Relaxed point defects in PdTe2Cs4Br2 (Cmmm)

Each is one defect in a periodic cell, named by the atoms that it adds and removes. Nearby atoms may have rearranged, and its site needn't be the most stable one. Unless it was free, the lattice is the bulk crystal's, which may come from another functional.

One interstitial H atom (Br12Cs24HPd6Te12, charge +1), loosely relaxed in r2SCAN+rVV10:
55
Lattice="-8.3623 0 8.23 4.1812 -10.0397 8.23 4.1812 10.0397 8.23" pbc="T T T"
Te -1.796 0.016 2.067
Pd 0.014 0.024 4.09
Cs -0.064 3.219 4.149
Cs -0.07 -3.162 4.181
Te -1.706 0.032 6.123
Te 1.739 0.04 6.149
Br 2.03 5.09 6.126
Br 2.056 -4.993 6.16
Cs -4.029 2.574 8.144
Cs 4.11 6.881 8.144
Cs 4.126 -6.824 8.182
Cs -4.068 -2.49 8.175
Cs 4.17 -2.435 8.234
Pd -0.007 0.045 8.213
Cs 4.168 2.517 8.246
Cs 0.035 3.211 8.237
Pd 4.173 -10.016 8.253
Cs 0.024 -3.123 8.257
Br -2.043 -5.021 10.291
Br 2.19 -4.876 10.297
Te -6.634 -0.051 10.278
Te -1.749 0.036 10.269
Te 1.724 0.048 10.277
H -6.191 1.609 10.275
Br 2.158 5.003 10.289
Br -2.034 5.084 10.287
Cs -0.058 -7.491 12.329
Pd -0.015 0.039 12.341
Cs -0.049 7.553 12.329
Cs 0.005 -3.122 12.36
Cs -4.072 -2.48 12.392
Cs 4.14 -2.398 12.37
Cs 4.163 2.499 12.375
Cs -4.021 2.57 12.417
Cs 0.033 3.2 12.356
Br -2.121 -4.985 14.393
Br 2.059 -4.981 14.429
Te -1.736 0.036 14.418
Te 1.72 0.041 14.408
Te 6.636 0.042 14.445
Br -2.106 5.065 14.386
Br 2.073 5.041 14.454
Cs -0.054 -3.145 16.492
Cs 4.124 -2.462 16.47
Pd -0.004 0.035 16.476
Cs 4.129 2.533 16.476
Cs -0.058 3.212 16.495
Br -1.937 -5.31 18.508
Te -1.752 0.036 18.536
Te 1.724 0.038 18.54
Br -1.994 5.344 18.506
Cs -0.044 -3.145 20.512
Cs -0.049 3.223 20.526
Pd -0.015 0.04 20.595
Te 1.72 0.04 22.657
